Relaxed surfaces of ZnC36Si36 (P-3m1)

Miller indices refer to the conventional cell with roughly a = 3.1 Å, c = 92.8 Å. A slab's termination, or an adsorbate's site, needn't be the most stable one. Unless it was free, the lattice is the bulk crystal's, which may come from another functional.

A (0001) slab (36 C, 36 Si and 1 Zn atoms), relaxed in r2SCAN:
73
Lattice="3.0826 0 0 -1.5413 2.6696 0 0 0 104.5283" pbc="T T F"
Si 0 0 7.075
C 0 1.78 7.597
Si 0 1.78 9.514
C 1.541 0.89 10.13
Si 1.541 0.89 12.027
C 0 0 12.65
Si 0 0 14.541
C 0 1.78 15.165
Si 0 1.78 17.055
C 1.541 0.89 17.68
Si 1.541 0.89 19.569
C 0 0 20.194
Si 0 0 22.083
C 0 1.78 22.708
Si 0 1.78 24.598
C 1.541 0.89 25.222
Si 1.541 0.89 27.112
C 0 0 27.736
Si 0 0 29.626
C 0 1.78 30.25
Si 0 1.78 32.139
C 1.541 0.89 32.764
Si 1.541 0.89 34.653
C 0 0 35.277
Si 0 0 37.167
C 0 1.78 37.791
Si 0 1.78 39.68
C 1.541 0.89 40.305
Si 1.541 0.89 42.194
C 0 0 42.818
Si 0 0 44.707
C 0 1.78 45.331
Si 0 1.78 47.221
C 1.541 0.89 47.844
Si 1.541 0.89 49.739
C 0 0 50.328
Zn 0 0 52.264
C 0 0 54.2
Si 0 1.78 54.789
C 0 1.78 56.684
Si 1.541 0.89 57.308
C 1.541 0.89 59.197
Si 0 0 59.821
C 0 0 61.71
Si 0 1.78 62.335
C 0 1.78 64.224
Si 1.541 0.89 64.848
C 1.541 0.89 66.737
Si 0 0 67.362
C 0 0 69.251
Si 0 1.78 69.875
C 0 1.78 71.765
Si 1.541 0.89 72.389
C 1.541 0.89 74.278
Si 0 0 74.903
C 0 0 76.792
Si 0 1.78 77.417
C 0 1.78 79.306
Si 1.541 0.89 79.931
C 1.541 0.89 81.82
Si 0 0 82.445
C 0 0 84.334
Si 0 1.78 84.959
C 0 1.78 86.849
Si 1.541 0.89 87.473
C 1.541 0.89 89.363
Si 0 0 89.987
C 0 0 91.879
Si 0 1.78 92.501
C 0 1.78 94.398
Si 1.541 0.89 95.014
C 1.541 0.89 96.931
Si 0 0 97.453
